Relaxed point defects in Sr3Te2Be2O3 (R32)

Each is one defect in a periodic cell, named by the atoms that it adds and removes. Nearby atoms may have rearranged, and its site needn't be the most stable one. Unless it was free, the lattice is the bulk crystal's, which may come from another functional.

Te in place of one Sr atom (Be12O18Sr17Te13, charge -3, atomic moments summing to 0.6 μB), loosely relaxed in r2SCAN:
60
Lattice="4.8547 -8.4086 0 2.4274 1.4014 11.1455 -9.7094 -8.4086 0" pbc="T T T"
Sr -4.861 -8.443 0.037
Sr -2.413 -4.229 0.014
Sr -0.022 -0.02 0.004
Sr 0.105 -8.509 0.254
Te 2.652 -6.518 1.487
Te -0.201 -11.583 1.651
Te 0.055 -2.819 1.803
Te -7.342 -7.078 1.879
Te -2.453 -7.023 1.854
Te -4.821 -11.205 1.951
Te 1.39 -8.802 3.26
Sr -7.303 -9.844 3.743
Sr 0.022 -5.652 3.743
Sr -4.862 -5.64 3.697
Sr -4.957 -14.134 3.832
Sr -2.102 -9.813 3.826
O -0.927 -12.424 5.373
Be -2.435 -7.054 5.405
O -3.042 -5.651 5.383
O 1.881 -5.633 5.372
O 1.554 -3.017 5.42
O -3.078 -13.996 5.52
Be -2.449 -12.583 5.522
O -5.707 -12.473 5.545
O -3.31 -11.308 5.539
Be -4.845 -11.187 5.491
O -3.346 -8.298 5.475
O -8.194 -8.229 5.473
O -0.929 -7.229 5.522
O -5.752 -7.143 5.502
Be -7.282 -6.988 5.461
Be 2.47 -4.235 5.486
O -5.545 -9.814 5.575
Be -4.881 -8.421 5.558
O -0.865 -4.13 5.62
Be 0.015 -2.874 5.639
Be 0.047 -11.243 5.679
Be 4.849 -8.481 5.718
Be 0.104 -8.393 5.724
O 3.934 -7.252 5.656
Be 2.395 -7.077 5.66
Be -2.393 -4.269 5.688
O -0.529 -9.829 5.806
O 1.44 -11.63 6.126
O -0.394 -1.488 6.125
O 1.404 -7.93 6.462
Sr -4.751 -5.453 7.18
Sr 2.24 -1.443 7.231
Sr -2.44 -9.734 7.316
Sr 0.144 -5.852 7.291
Sr 4.842 -5.623 7.319
Sr 2.416 -9.86 7.443
Te -2.438 -12.6 9.087
Te -4.91 -8.256 9.096
Te 2.425 -4.208 9.183
Te -2.345 -4.37 9.29
Te 4.865 -8.359 9.357
Te -0.092 -8.486 9.472
Sr -4.877 -10.931 10.95
Sr -0.116 -11.347 11.073

Te in place of one Be atom (Be11O18Sr18Te13, charge +2), loosely relaxed in r2SCAN:
60
Lattice="4.8547 -8.4086 0 2.4274 1.4014 11.1455 -9.7094 -8.4086 0" pbc="T T T"
Sr -7.232 -12.632 0.03
Sr -0.059 -8.405 0.018
Sr -2.48 -12.57 0.07
Sr -9.613 -8.372 0.052
Sr -4.915 -8.372 0.076
Te -0.038 -11.228 1.849
Te 0.018 -2.893 1.758
Te -2.463 -7.032 1.888
Te 2.468 -7.037 1.902
Te -4.891 -11.174 1.968
Te -7.314 -6.967 1.993
Sr 2.348 -9.888 3.599
Sr -0.02 -5.67 3.66
Sr -4.851 -13.916 3.793
Sr -7.335 -9.774 3.797
Sr -2.413 -9.805 3.825
Sr -4.835 -5.632 3.798
O -0.25 -1.349 4.647
Be 0.094 -2.865 5.142
O -0.894 -3.983 5.348
O -0.9 -12.492 5.526
O 1.527 -11.374 5.475
Be -0.012 -11.251 5.463
Be -4.843 -11.194 5.478
O -5.474 -9.797 5.539
O -0.849 -7.178 5.491
Be -2.388 -7.012 5.486
Be 2.347 -6.961 5.522
O 1.763 -5.575 5.483
Be -2.409 -4.193 5.483
O -3.099 -14.023 5.645
Be -2.424 -12.625 5.618
O -3.322 -11.378 5.578
Be -4.843 -8.4 5.594
Be 0.043 -8.412 5.599
O 1.612 -8.291 5.602
O -3.314 -8.239 5.558
O -5.774 -7.173 5.595
O -3.001 -5.604 5.561
Be 2.418 -4.191 5.618
O 3.945 -4.018 5.628
O 1.534 -2.925 5.633
O -0.561 -9.827 5.686
Be -7.269 -6.96 5.685
O 3.946 -7.042 5.681
O 1.562 0.122 5.963
Te 4.596 -8.719 6.284
Sr -0.075 -5.506 7.241
Sr -4.793 -5.628 7.33
Sr -2.446 -9.779 7.355
Sr 1.797 -9.975 7.485
Sr 4.932 -5.338 7.471
Sr 2.741 -1.607 7.478
Te -2.337 -12.569 9.266
Te -4.809 -8.394 9.291
Te -0.131 -8.288 9.314
Te 4.959 -8.29 9.276
Te 2.401 -4.276 9.271
Te -2.461 -4.196 9.276
Sr -0.017 -2.863 11.133

Te in place of one Be atom (Be11O18Sr18Te13, charge +1, atomic moments summing to 0.6 μB), loosely relaxed in r2SCAN:
60
Lattice="4.8547 -8.4086 0 2.4274 1.4014 11.1455 -9.7094 -8.4086 0" pbc="T T T"
Sr -7.235 -12.617 0.017
Sr -9.619 -8.368 0.042
Sr -0.072 -8.361 0.025
Sr -2.488 -12.55 0.067
Sr -4.923 -8.371 0.085
Te 0.007 -2.893 1.746
Te -0.047 -11.194 1.862
Te -2.464 -6.99 1.897
Te 2.474 -7.018 1.886
Te -4.907 -11.194 1.989
Te -7.315 -6.939 1.96
Sr 2.38 -9.841 3.633
Sr 0.049 -5.678 3.691
Sr -2.435 -9.804 3.818
Sr -7.394 -9.731 3.816
Sr -4.844 -5.607 3.795
Sr -4.851 -14.031 3.881
O -0.279 -1.409 4.691
Be 0.107 -2.898 5.136
Be -0.008 -11.237 5.443
O -0.881 -4.025 5.362
O -0.893 -12.474 5.522
O 1.531 -11.37 5.454
Be -4.834 -11.2 5.48
O -5.47 -9.8 5.527
O 1.556 -8.287 5.547
O -3.315 -8.235 5.549
O -0.872 -7.161 5.49
Be -2.406 -6.996 5.481
O 1.828 -5.627 5.514
Be -2.404 -4.192 5.482
O 1.578 -2.998 5.525
Be -2.418 -12.602 5.62
O -5.715 -12.459 5.641
O -3.305 -11.349 5.572
Be -4.848 -8.395 5.577
Be 0.013 -8.399 5.57
O -5.745 -7.146 5.569
Be 2.409 -7.026 5.596
O -3.025 -5.593 5.56
Be 2.472 -4.234 5.594
O -3.067 -14 5.657
O -0.579 -9.82 5.673
Be -7.26 -6.961 5.661
O 3.98 -7.142 5.806
O 1.587 0.162 5.836
Te 4.624 -8.906 6.433
Sr -0.048 -5.504 7.238
Sr -2.461 -9.768 7.34
Sr -4.813 -5.609 7.316
Sr 2.663 -1.56 7.406
Sr 1.761 -9.936 7.452
Sr 4.931 -5.426 7.463
Te -2.337 -12.553 9.259
Te -4.828 -8.384 9.265
Te -0.142 -8.268 9.32
Te -2.46 -4.172 9.256
Te 2.39 -4.232 9.259
Te 4.88 -8.227 9.405
Sr -0.025 -2.806 11.118

Sr in place of one O atom (Be12O17Sr19Te12, charge +2), relaxed in r2SCAN:
60
Lattice="4.8547 -8.4086 0 2.4274 1.4014 11.1455 -9.7094 -8.4086 0" pbc="T T T"
Te -0.121 -11.31 1.798
Te -4.82 -11.158 1.769
Te -7.329 -7.067 1.908
Te -2.384 -6.995 1.914
Te 2.449 -6.985 1.924
Te -0.06 -2.745 1.885
Sr 4.817 -8.393 3.448
Sr -4.705 -13.588 3.826
Sr 1.945 -9.984 3.787
Sr -2.434 -9.805 3.789
Sr -4.825 -5.654 3.846
Sr -6.974 -10.03 3.926
Sr -0.002 -5.544 3.9
O -3.31 -11.444 5.517
O -0.615 -9.838 5.506
Be -7.29 -7.074 5.545
Be 2.461 -7.089 5.548
Be -2.387 -7.013 5.547
O 1.528 0.047 5.546
O -3.083 -14.082 5.601
O -0.903 -12.525 5.636
O 1.479 -11.415 5.647
Be -0.05 -11.269 5.602
Be 0.009 -8.422 5.632
O -3.293 -8.254 5.582
O 1.546 -8.324 5.557
O 4.006 -7.327 5.574
O -5.758 -7.2 5.583
O -0.858 -7.161 5.606
O 1.861 -5.67 5.649
O -3.019 -5.617 5.586
O 3.934 -3.999 5.622
O 1.514 -2.998 5.578
Be -0.004 -2.711 5.612
Be -2.417 -12.689 5.676
Be -4.804 -11.214 5.675
O -5.401 -9.823 5.744
Be -4.814 -8.401 5.698
Be -2.422 -4.211 5.686
Be 2.409 -4.243 5.684
O -0.906 -3.959 5.662
Be 4.898 -8.553 6.03
Sr -2.417 -9.813 7.313
Sr 4.787 -5.633 7.342
Sr 2.349 -9.884 7.388
Sr -4.819 -5.643 7.356
Sr -0.001 -5.602 7.385
Sr 2.457 -1.489 7.408
Te 4.816 -8.437 9.134
Te -2.479 -12.615 9.177
Te -4.824 -8.427 9.249
Te -0.015 -8.428 9.229
Te -2.442 -4.228 9.264
Te 2.432 -4.231 9.298
Sr -7.291 -7.013 10.87
Sr -0.048 -11.258 11.045
Sr -4.856 -11.195 11.108
Sr -2.388 -6.977 11.114
Sr 2.377 -7.037 11.13
Sr -0.04 -2.852 11.131

Sr in place of one O atom (Be12O17Sr19Te12, charge +4), loosely relaxed in r2SCAN:
60
Lattice="4.8547 -8.4086 0 2.4274 1.4014 11.1455 -9.7094 -8.4086 0" pbc="T T T"
Sr -7.249 -12.602 0.019
Sr -2.545 -4.326 0.029
Te -0.191 -11.333 1.725
Te -4.813 -11.141 1.759
Te -2.447 -7.067 1.885
Te 2.47 -7.077 1.851
Te -7.402 -7.058 1.953
Te -0.139 -2.775 2.341
Sr 4.777 -8.294 3.646
Sr 1.707 -9.917 3.665
Sr -6.881 -9.876 3.843
Sr -2.437 -9.827 3.8
Sr -0.002 -5.902 3.781
Sr -4.826 -5.663 3.832
Sr -4.591 -13.485 3.869
Be 0.18 -3.203 4.967
O 1.556 -2.937 5.433
O -3.311 -11.489 5.511
O -0.554 -9.865 5.497
O -0.886 -4.074 5.477
O 1.54 -11.419 5.557
Be -0.006 -11.306 5.592
O -3.279 -8.285 5.606
O 1.576 -8.297 5.558
O -5.748 -7.222 5.552
O -0.865 -7.207 5.634
Be -7.26 -7.066 5.61
Be -2.393 -7.04 5.568
Be 2.447 -7.024 5.625
O -3.03 -5.649 5.574
O 1.82 -5.622 5.602
Be -2.41 -4.256 5.562
Be 2.421 -4.22 5.598
O 1.5 0.057 5.638
O -3.08 -14.101 5.734
Be -2.39 -12.709 5.748
O -0.879 -12.543 5.661
Be -4.795 -11.2 5.663
O -5.387 -9.818 5.721
Be -4.793 -8.407 5.696
Be 0.026 -8.442 5.688
O 3.99 -7.24 5.719
O 3.933 -3.975 5.664
Be 5.108 -7.971 6.414
Sr -2.406 -9.821 7.328
Sr 2.211 -9.912 7.415
Sr -4.806 -5.687 7.364
Sr -0.03 -5.575 7.359
Sr 2.52 -1.564 7.386
Sr 4.768 -5.327 7.511
Te 4.844 -8.407 8.875
Te -2.452 -12.594 9.224
Te -0.043 -8.413 9.189
Te -2.457 -4.221 9.241
Te -4.872 -8.473 9.275
Te 2.362 -4.161 9.398
Sr -7.265 -6.979 10.901
Sr -0.081 -11.259 11.022
Sr -2.442 -6.989 11.082
Sr 2.294 -7.041 11.071

Sr in place of one O atom (Be12O17Sr19Te12, charge +3, atomic moments summing to 0.4 μB), loosely relaxed in r2SCAN:
60
Lattice="4.8547 -8.4086 0 2.4274 1.4014 11.1455 -9.7094 -8.4086 0" pbc="T T T"
Sr -7.286 -12.593 0.001
Te -0.154 -11.333 1.74
Te -4.81 -11.157 1.762
Te -2.405 -7.024 1.894
Te 2.483 -7.027 1.921
Te -7.377 -7.101 1.969
Te -0.104 -2.742 1.995
Sr 1.825 -9.967 3.693
Sr 4.767 -8.416 3.676
Sr -4.661 -13.565 3.81
Sr -2.43 -9.812 3.776
Sr -4.832 -5.664 3.834
Sr -0.002 -5.669 3.838
Sr -6.935 -9.981 3.854
Be 0.037 -2.921 5.448
O -3.311 -11.461 5.502
O -0.578 -9.852 5.477
O 1.567 -8.306 5.536
Be -2.391 -7.035 5.542
O 1.528 -2.954 5.523
O -3.085 -14.083 5.64
O -0.894 -12.534 5.637
O -5.785 -12.386 5.596
O 1.505 -11.43 5.58
Be -0.03 -11.29 5.576
Be -4.801 -11.203 5.623
Be 0.022 -8.43 5.624
O -3.284 -8.279 5.575
O -5.751 -7.207 5.576
O -0.861 -7.185 5.597
Be -7.273 -7.061 5.588
Be 2.446 -7.042 5.609
O -3.039 -5.648 5.576
O 1.825 -5.636 5.636
Be -2.433 -4.252 5.633
Be 2.405 -4.227 5.635
O -0.907 -4.052 5.611
Be -2.406 -12.695 5.682
O -5.396 -9.817 5.695
Be -4.801 -8.401 5.678
O 3.99 -7.249 5.728
O 1.515 0.064 5.656
Be 5.026 -8.166 6.375
Sr -2.404 -9.825 7.306
Sr 2.283 -9.903 7.36
Sr -4.823 -5.664 7.362
Sr -0.02 -5.636 7.388
Sr 4.795 -5.408 7.417
Sr 2.546 -1.525 7.401
Te 4.852 -8.426 8.931
Te -2.469 -12.614 9.22
Te -0.016 -8.443 9.213
Te -2.443 -4.225 9.248
Te -4.831 -8.447 9.256
Te 2.399 -4.206 9.332
Sr -7.269 -7.024 10.931
Sr -0.059 -11.282 11.033
Sr -2.408 -6.973 11.094
Sr 2.336 -7.036 11.099
Sr -0.059 -2.878 11.14

Sr in place of one O atom (Be12O17Sr19Te12, charge +1, atomic moments summing to 0.3 μB), loosely relaxed in r2SCAN:
60
Lattice="4.8547 -8.4086 0 2.4274 1.4014 11.1455 -9.7094 -8.4086 0" pbc="T T T"
Sr -0.028 -8.433 0.008
Te -0.107 -11.307 1.843
Te -4.817 -11.125 1.764
Te -0.028 -2.729 1.845
Te -7.273 -7.033 1.896
Te -2.377 -6.974 1.926
Te 2.434 -6.94 1.936
Sr 4.854 -8.325 3.385
Sr -4.705 -13.554 3.797
Sr 2.077 -10.005 3.8
Sr -2.432 -9.792 3.797
Sr -7.054 -10.062 3.925
Sr -4.824 -5.647 3.857
Sr 0.023 -5.513 3.907
O -3.323 -11.441 5.508
O -0.65 -9.836 5.535
O 1.534 -8.353 5.548
Be -7.3 -7.083 5.521
Be 2.46 -7.128 5.538
O 1.525 0.037 5.511
O -3.091 -14.085 5.578
O -0.913 -12.52 5.64
Be -0.057 -11.257 5.608
Be -0.001 -8.43 5.629
O -3.311 -8.253 5.585
O 3.995 -7.402 5.556
O -5.766 -7.198 5.583
O -0.864 -7.159 5.605
Be -2.394 -7.012 5.554
O -3.029 -5.616 5.609
O -0.921 -3.944 5.638
O 1.514 -3.045 5.591
Be -0.004 -2.677 5.595
Be -2.429 -12.688 5.668
O 1.47 -11.406 5.655
Be -4.821 -11.222 5.69
O -5.432 -9.832 5.738
Be -4.837 -8.413 5.693
O 1.874 -5.706 5.67
Be 2.423 -4.273 5.691
Be -2.431 -4.205 5.69
O 3.95 -4.032 5.651
Be 4.888 -8.671 5.951
Sr -2.428 -9.811 7.32
Sr 4.781 -5.721 7.322
Sr 2.427 -9.861 7.387
Sr -4.833 -5.643 7.357
Sr 0.007 -5.571 7.375
Sr 2.377 -1.492 7.414
Te -2.489 -12.612 9.172
Te -4.828 -8.416 9.238
Te -0.004 -8.417 9.224
Te 4.816 -8.405 9.275
Te -2.44 -4.215 9.266
Te 2.445 -4.243 9.296
Sr -7.298 -7.008 10.884
Sr -0.032 -11.234 11.046
Sr -4.873 -11.182 11.111
Sr -2.373 -6.95 11.106
Sr -0.017 -2.826 11.142

Sr in place of one Te atom (Be12O18Sr19Te11, charge +2), loosely relaxed in r2SCAN:
60
Lattice="4.8547 -8.4086 0 2.4274 1.4014 11.1455 -9.7094 -8.4086 0" pbc="T T T"
Sr -0.486 -8.209 0.012
Sr -2.541 -4.736 0.027
Sr -9.144 -8.045 0.064
Te 0.16 -11.105 1.649
Te 2.426 -7.143 1.656
Te -0.113 -2.726 1.654
Te -4.867 -11.252 1.844
Te -7.086 -6.851 1.977
Te -2.573 -7.128 2.075
Sr -4.854 -14.008 3.808
Sr -2.428 -9.894 3.833
Sr -7.255 -9.793 3.758
Sr 2.437 -9.816 3.839
Sr 0.02 -5.589 3.756
Sr -4.836 -5.506 3.868
Be -4.866 -11.209 5.509
O -5.491 -9.804 5.513
O -0.627 -9.799 5.548
O -8.174 -8.25 5.519
O -3.313 -8.268 5.542
O 1.537 -8.254 5.549
O -0.885 -7.151 5.475
O 3.96 -7.161 5.536
O -5.739 -7.149 5.533
Be -7.269 -7.001 5.491
Be -2.421 -7.016 5.484
Be 2.43 -7.007 5.499
O 1.797 -5.607 5.467
Be 2.426 -4.206 5.535
O -0.897 -4.043 5.475
O 1.531 -2.958 5.453
Be 0.004 -2.8 5.476
O -3.061 -14.014 5.554
Be -2.441 -12.612 5.625
O -0.914 -12.428 5.568
O -3.342 -11.37 5.586
O 1.526 -11.369 5.552
Be 0 -11.194 5.556
Be -4.846 -8.402 5.557
Be 0.004 -8.399 5.564
Be 4.863 -8.404 5.577
O -3.044 -5.61 5.579
Be -2.423 -4.206 5.59
O 3.952 -4.052 5.556
O -0.621 -1.399 5.571
Sr -0.021 -5.609 7.234
Sr 2.419 -1.415 7.233
Sr -2.441 -9.801 7.304
Sr 2.437 -9.801 7.314
Sr -4.862 -5.621 7.295
Sr 4.85 -5.597 7.28
Te -2.421 -12.579 9.208
Te -4.893 -8.427 9.215
Te -0.046 -8.388 9.188
Te -2.473 -4.256 9.203
Te 2.372 -4.207 9.203
Sr 4.971 -8.379 10.734
Sr -4.859 -11.218 11.059
Sr 0.017 -11.14 11.068
Sr -2.469 -7.1 11.102

Sr in place of one Te atom (Be12O18Sr19Te11, charge +4), loosely relaxed in r2SCAN:
60
Lattice="4.8547 -8.4086 0 2.4274 1.4014 11.1455 -9.7094 -8.4086 0" pbc="T T T"
Sr -9.388 -8.204 0.079
Sr -0.238 -7.944 0.228
Sr -2.299 -4.522 0.305
Te 0.122 -10.989 1.362
Te 2.52 -6.894 1.731
Te -4.823 -11.119 1.803
Te -0.007 -2.687 1.779
Te -7.157 -6.9 1.893
Te -2.468 -7.01 2.109
Sr 2.288 -9.735 3.345
Sr -4.771 -13.858 3.616
Sr -7.315 -9.768 3.768
Sr -2.446 -9.84 3.752
Sr -4.848 -5.608 3.803
Sr 0.219 -5.483 3.912
O 1.451 -11.551 4.878
Be -0.051 -11.287 5.164
O 1.655 -8.304 5.341
Be -2.427 -4.272 5.319
O -0.948 -12.476 5.426
O -5.747 -12.436 5.434
Be -4.848 -11.181 5.395
O -5.486 -9.795 5.44
O -0.489 -9.84 5.447
Be 0.092 -8.392 5.432
O -3.142 -14.016 5.503
Be -2.468 -12.63 5.54
O -3.332 -11.36 5.526
Be -4.846 -8.393 5.531
O -3.302 -8.27 5.504
O -5.817 -7.185 5.544
O -0.817 -7.161 5.499
Be -7.361 -7.011 5.541
Be -2.369 -7.04 5.453
O 1.516 -3.022 5.527
O -3.012 -5.648 5.56
Be 2.456 -4.24 5.627
O -0.978 -3.884 5.634
O 1.377 0.18 5.713
O 1.934 -5.686 5.778
Be 2.455 -7.129 5.973
Be 0.06 -2.804 5.961
Be 4.848 -8.5 6.309
Sr 1.983 -10.246 6.767
O 3.764 -7.495 6.823
O -0.309 -1.539 6.846
Sr -2.348 -9.795 7.238
Sr 2.583 -1.454 7.216
Sr -4.845 -5.643 7.266
Sr 4.853 -5.309 7.282
Sr -0.094 -5.58 7.356
Sr 3.659 -8.985 9.021
Te 0.356 -8.362 9.105
Te -2.381 -12.61 9.176
Te -4.802 -8.345 9.18
Te 2.391 -4.068 9.248
Te -2.306 -3.963 9.269
Sr -0.014 -11.154 11.056
Sr -4.792 -11.094 11.06
Sr -2.396 -6.948 11.109

Sr in place of one Te atom (Be12O18Sr19Te11, charge -2, atomic moments summing to 0.5 μB), loosely relaxed in r2SCAN:
60
Lattice="4.8547 -8.4086 0 2.4274 1.4014 11.1455 -9.7094 -8.4086 0" pbc="T T T"
Te 2.438 -7.124 1.742
Te -0.106 -2.746 1.692
Te 0.096 -11.151 1.772
Te -4.866 -11.24 1.859
Te -7.157 -6.904 1.948
Te -2.498 -7.071 2.071
Sr -4.855 -14.004 3.809
Sr -2.414 -9.869 3.791
Sr -7.279 -9.815 3.759
Sr 2.416 -9.803 3.833
Sr 0.029 -5.587 3.786
Sr -4.839 -5.516 3.827
O -3.336 -11.368 5.533
Be -4.867 -11.218 5.52
O -5.497 -9.812 5.521
O -0.628 -9.798 5.519
O -8.18 -8.257 5.47
O -3.318 -8.263 5.531
O -5.749 -7.163 5.514
O 3.963 -7.165 5.502
O -0.887 -7.142 5.522
Be -7.281 -7.006 5.488
Be -2.425 -7.006 5.491
Be 2.433 -7.008 5.541
O 1.801 -5.602 5.523
O -0.892 -4.057 5.527
O 1.537 -2.953 5.494
Be 0.006 -2.804 5.52
O -0.63 -1.404 5.527
O -3.061 -14.016 5.565
Be -2.441 -12.612 5.616
O -0.908 -12.437 5.589
O 1.535 -11.36 5.567
Be 0.009 -11.196 5.552
Be -4.849 -8.412 5.553
Be 0.002 -8.396 5.589
Be 4.857 -8.412 5.553
O 1.532 -8.252 5.557
O -3.064 -5.603 5.577
Be -2.425 -4.202 5.627
Be 2.436 -4.199 5.595
O 3.965 -4.067 5.573
Sr -2.432 -9.804 7.279
Sr -4.904 -5.651 7.309
Sr 0.011 -5.618 7.333
Sr 2.406 -1.319 7.323
Sr 2.492 -9.76 7.412
Sr 4.852 -5.695 7.398
Te -2.382 -12.494 9.207
Te -4.754 -8.445 9.219
Te -0.12 -8.438 9.16
Te -2.549 -4.301 9.153
Te 2.421 -4.07 9.16
Sr 4.896 -8.456 10.576
Sr 1.986 -6.797 10.949
Sr -6.841 -6.706 11.043
Sr -0.131 -3.313 11.047
Sr 0.069 -11.123 11.068
Sr -2.384 -7.019 11.088
Sr 4.845 -2.847 11.068

Sr in place of one Te atom (Be12O18Sr19Te11, charge +3, atomic moments summing to 0.2 μB), loosely relaxed in r2SCAN:
60
Lattice="4.8547 -8.4086 0 2.4274 1.4014 11.1455 -9.7094 -8.4086 0" pbc="T T T"
Sr -0.522 -8.193 0.024
Sr -2.545 -4.789 0.044
Sr -9.113 -8.022 0.065
Te 0.171 -11.1 1.617
Te 2.433 -7.141 1.646
Te -0.101 -2.733 1.649
Te -4.869 -11.261 1.845
Te -7.074 -6.84 1.98
Te -2.594 -7.132 2.095
Sr -7.246 -9.774 3.739
Sr -4.849 -14.012 3.794
Sr -2.431 -9.896 3.842
Sr 0.01 -5.591 3.754
Sr 2.449 -9.82 3.86
Sr -4.831 -5.512 3.866
O 1.799 -5.607 5.449
O 1.53 -2.952 5.424
O -3.066 -14.015 5.545
O -5.764 -12.447 5.537
O 1.52 -11.376 5.542
Be -4.862 -11.204 5.482
Be -0.007 -11.199 5.547
O -5.483 -9.799 5.484
O -0.623 -9.801 5.548
Be -4.84 -8.394 5.548
O -3.309 -8.269 5.543
O 1.538 -8.255 5.542
O -5.74 -7.147 5.531
O -0.882 -7.15 5.467
Be -7.269 -7 5.502
Be -2.417 -7.019 5.481
Be 2.43 -7.006 5.506
Be 2.419 -4.203 5.502
O -0.9 -4.034 5.458
Be 0.005 -2.795 5.487
Be -2.44 -12.616 5.616
O -0.915 -12.432 5.557
O -3.344 -11.376 5.588
Be 0.002 -8.399 5.552
Be 4.866 -8.402 5.603
O -8.172 -8.254 5.56
O 3.961 -7.159 5.573
O -3.039 -5.612 5.578
Be -2.422 -4.21 5.579
O -0.622 -1.396 5.636
Sr -0.034 -5.61 7.222
Sr 2.469 -1.449 7.194
Sr -2.439 -9.798 7.303
Sr 2.368 -9.834 7.292
Sr -4.853 -5.627 7.301
Sr 4.853 -5.536 7.25
Te -2.433 -12.615 9.194
Te -4.92 -8.425 9.201
Te -0.03 -8.38 9.177
Te -2.451 -4.237 9.2
Te 2.368 -4.206 9.196
Sr -4.837 -11.209 11.04
Sr 4.955 -8.376 10.984
Sr 0.004 -11.144 11.061
Sr -2.476 -7.102 11.095

Sr in place of one Te atom (Be12O18Sr19Te11, charge -1, atomic moments summing to 0.2 μB), loosely relaxed in r2SCAN:
60
Lattice="4.8547 -8.4086 0 2.4274 1.4014 11.1455 -9.7094 -8.4086 0" pbc="T T T"
Te 0.108 -11.147 1.748
Te 2.445 -7.119 1.736
Te -0.094 -2.744 1.687
Te -4.894 -11.26 1.863
Te -2.51 -7.082 1.993
Te -7.16 -6.908 1.959
Sr -4.871 -14.015 3.823
Sr -2.41 -9.877 3.776
Sr -7.295 -9.817 3.783
Sr 2.426 -9.815 3.844
Sr 0.021 -5.585 3.774
Sr -4.847 -5.53 3.813
O -3.332 -11.365 5.534
Be -4.864 -11.213 5.521
Be 0.009 -11.199 5.543
O -5.499 -9.81 5.535
O -0.623 -9.799 5.513
O -8.18 -8.254 5.503
O -3.32 -8.26 5.506
O -5.747 -7.159 5.52
O 3.964 -7.162 5.543
O -0.889 -7.147 5.498
Be -7.279 -7.005 5.498
Be -2.426 -7.007 5.47
Be 2.433 -7.007 5.538
O 1.801 -5.603 5.505
O -0.897 -4.048 5.508
O 1.536 -2.957 5.514
Be 0.007 -2.8 5.522
O -0.628 -1.401 5.542
O -3.055 -14.013 5.57
Be -2.434 -12.609 5.606
O -0.901 -12.443 5.563
O 1.535 -11.357 5.586
Be -4.852 -8.412 5.557
Be 0.007 -8.397 5.577
Be 4.858 -8.409 5.577
O 1.537 -8.254 5.571
O -3.061 -5.604 5.551
Be -2.428 -4.201 5.607
Be 2.439 -4.202 5.593
O 3.967 -4.063 5.586
Sr -2.434 -9.783 7.278
Sr -4.872 -5.636 7.302
Sr -0.003 -5.601 7.288
Sr 2.389 -1.343 7.333
Sr 2.486 -9.767 7.403
Sr 4.86 -5.675 7.387
Te -2.365 -12.466 9.181
Te -4.767 -8.443 9.186
Te -0.122 -8.401 9.17
Te -2.531 -4.313 9.185
Te 2.391 -4.151 9.174
Sr 4.935 -8.402 10.617
Sr 2.015 -6.849 11.02
Sr -6.83 -6.688 11.04
Sr 0.054 -11.121 11.077
Sr -2.44 -7.053 11.092
Sr -0.114 -3.279 11.092
Sr 4.84 -2.842 11.057

Sr in place of one Te atom (Be12O18Sr19Te11, charge -3, atomic moments summing to 0.7 μB), loosely relaxed in r2SCAN:
60
Lattice="4.8547 -8.4086 0 2.4274 1.4014 11.1455 -9.7094 -8.4086 0" pbc="T T T"
Te -0.099 -2.743 1.717
Te 0.093 -11.139 1.761
Te 2.42 -7.114 1.761
Te -4.862 -11.238 1.858
Te -7.169 -6.918 1.914
Te -2.531 -7.068 2.082
Sr -4.857 -14.014 3.788
Sr -2.422 -9.859 3.784
Sr -7.27 -9.825 3.783
Sr 2.421 -9.796 3.84
Sr 0.015 -5.581 3.779
Sr -4.847 -5.527 3.809
O -8.185 -8.257 5.445
O -3.049 -14.011 5.527
O -5.74 -12.486 5.532
O -3.335 -11.362 5.543
Be -4.871 -11.223 5.526
O -5.499 -9.816 5.548
O -0.633 -9.797 5.524
Be 4.854 -8.413 5.539
O -5.747 -7.165 5.508
O 3.96 -7.168 5.464
O -0.894 -7.14 5.539
Be -7.281 -7.011 5.487
Be -2.434 -7.005 5.501
Be 2.431 -7.008 5.532
O 1.796 -5.602 5.515
O -0.896 -4.063 5.539
O 1.535 -2.955 5.509
Be 0.004 -2.808 5.528
O -0.633 -1.407 5.519
Be -2.439 -12.606 5.606
O -0.905 -12.436 5.589
O 1.534 -11.358 5.567
Be 0.01 -11.193 5.557
Be -4.851 -8.418 5.566
Be 0 -8.394 5.598
O -3.318 -8.269 5.55
O 1.529 -8.253 5.565
O -3.079 -5.605 5.581
Be -2.431 -4.205 5.635
Be 2.44 -4.2 5.595
Sr -2.438 -9.811 7.303
Sr -4.935 -5.671 7.348
Sr 0.038 -5.61 7.339
Sr 2.521 -9.746 7.432
Sr 4.882 -5.727 7.388
Sr 2.365 -1.28 7.375
Te -2.552 -4.302 9.134
Te 2.508 -4.118 9.112
Te -2.371 -12.467 9.221
Te -4.736 -8.454 9.224
Te -0.101 -8.448 9.164
Sr 4.834 -8.362 10.567
Sr -6.856 -6.756 11.011
Sr 1.957 -6.735 10.97
Sr -0.034 -3.334 11.002
Sr 0.067 -11.142 11.066
Sr -2.369 -7.014 11.097
Sr 4.835 -2.85 11.072
